Relaxed surfaces of Nb5Te (Cmmm)

Miller indices refer to the conventional cell with roughly a = 4.6 Å, b = 13.9 Å, c = 3.5 Å. A slab's termination, or an adsorbate's site, needn't be the most stable one. Unless it was free, the lattice is the bulk crystal's, which may come from another functional.

A (010) slab (10 Nb and 2 Te atoms), relaxed in RPBE with the first 6 atoms held:
12
Lattice="3.5247 0 0 0 4.6268 0 0 0 26.4224" pbc="T T F"
Nb 1.762 0 6.225
Nb 0 2.313 6.289
Nb 0 0 8.381
Nb 1.762 2.313 8.494
Te 1.762 0 10.816
Nb 0 2.313 10.816
Nb 1.762 2.313 13.103
Nb 0 0 13.213
Nb 1.762 0 15.445
Nb 0 2.313 15.44
Nb 0 0 17.525
Te 1.762 2.313 17.87

A (010) slab with O added as an adsorbate (40 Nb, 1 O and 8 Te atoms), relaxed in RPBE with the first 24 atoms held:
49
Lattice="7.0494 4.6268 0 -7.0494 4.6268 0 0 0 26.4224" pbc="T T F"
Te -1.762 2.313 6.044
Te 1.762 2.313 6.044
Te -1.762 6.94 6.044
Te 1.762 6.94 6.044
Nb 0 0 6.385
Nb -3.525 4.627 6.385
Nb 0 4.627 6.385
Nb 3.525 4.627 6.385
Nb -3.525 2.313 8.477
Nb 0 2.313 8.477
Nb 3.525 2.313 8.477
Nb -5.287 4.627 8.467
Nb -1.762 4.627 8.467
Nb 1.762 4.627 8.467
Nb 5.287 4.627 8.467
Nb 0 6.94 8.477
Nb 0 0 10.7
Nb -3.525 4.627 10.7
Nb 0 4.627 10.7
Nb 3.525 4.627 10.7
Nb -1.762 2.313 10.816
Nb 1.762 2.313 10.816
Nb -1.762 6.94 10.816
Nb 1.762 6.94 10.816
Nb 0 2.292 13.126
Te -5.284 4.614 13.071
Te -1.759 4.615 13.078
Te 1.759 4.615 13.078
Te 5.284 4.614 13.071
Nb -3.53 6.928 13.114
Nb 0 6.928 13.115
Nb 3.53 6.928 13.114
Nb -1.762 2.282 15.43
Nb 1.762 2.282 15.43
Nb -1.775 6.893 15.424
Nb 1.775 6.893 15.424
Nb -3.523 4.593 15.51
Nb 0 4.593 15.517
Nb 3.523 4.593 15.51
Nb 0 9.223 15.505
Nb -3.469 2.3 17.604
Nb 3.469 2.3 17.604
Nb 0 7.032 17.583
Nb 0 2.095 17.691
Nb -5.201 4.558 17.693
Nb 5.201 4.558 17.693
Nb -1.608 4.574 17.78
Nb 1.608 4.574 17.78
O 0 3.837 18.854

A (010) slab with O added as an adsorbate (40 Nb, 1 O and 8 Te atoms), relaxed in RPBE with the first 24 atoms held:
49
Lattice="7.0494 4.6268 0 -7.0494 4.6268 0 0 0 26.4224" pbc="T T F"
Te -1.762 2.313 6.044
Te 1.762 2.313 6.044
Te -1.762 6.94 6.044
Te 1.762 6.94 6.044
Nb 0 0 6.385
Nb -3.525 4.627 6.385
Nb 0 4.627 6.385
Nb 3.525 4.627 6.385
Nb -3.525 2.313 8.477
Nb 0 2.313 8.477
Nb 3.525 2.313 8.477
Nb -5.287 4.627 8.467
Nb -1.762 4.627 8.467
Nb 1.762 4.627 8.467
Nb 5.287 4.627 8.467
Nb 0 6.94 8.477
Nb 0 0 10.7
Nb -3.525 4.627 10.7
Nb 0 4.627 10.7
Nb 3.525 4.627 10.7
Nb -1.762 2.313 10.816
Nb 1.762 2.313 10.816
Nb -1.762 6.94 10.816
Nb 1.762 6.94 10.816
Nb -3.523 2.313 13.111
Nb 0.004 2.313 13.115
Nb 3.521 2.313 13.115
Te -5.287 4.627 13.077
Te -1.762 4.627 13.094
Te 1.762 4.627 13.077
Te 5.287 4.627 13.094
Nb -0.001 6.94 13.111
Nb -1.733 2.313 15.412
Nb -1.792 6.94 15.412
Nb 1.762 6.94 15.387
Nb 1.762 2.313 15.451
Nb -3.527 4.615 15.554
Nb 0.002 4.638 15.554
Nb 3.523 4.638 15.554
Nb 0.002 9.242 15.554
Nb 0.009 2.313 17.65
Nb 3.515 2.313 17.65
Nb -5.287 4.637 17.718
Nb -1.762 4.627 17.678
Nb 1.762 4.616 17.718
Nb 5.287 4.627 17.678
Nb 0.015 6.94 17.673
Nb 3.51 6.94 17.673
O 1.762 6.94 18.758
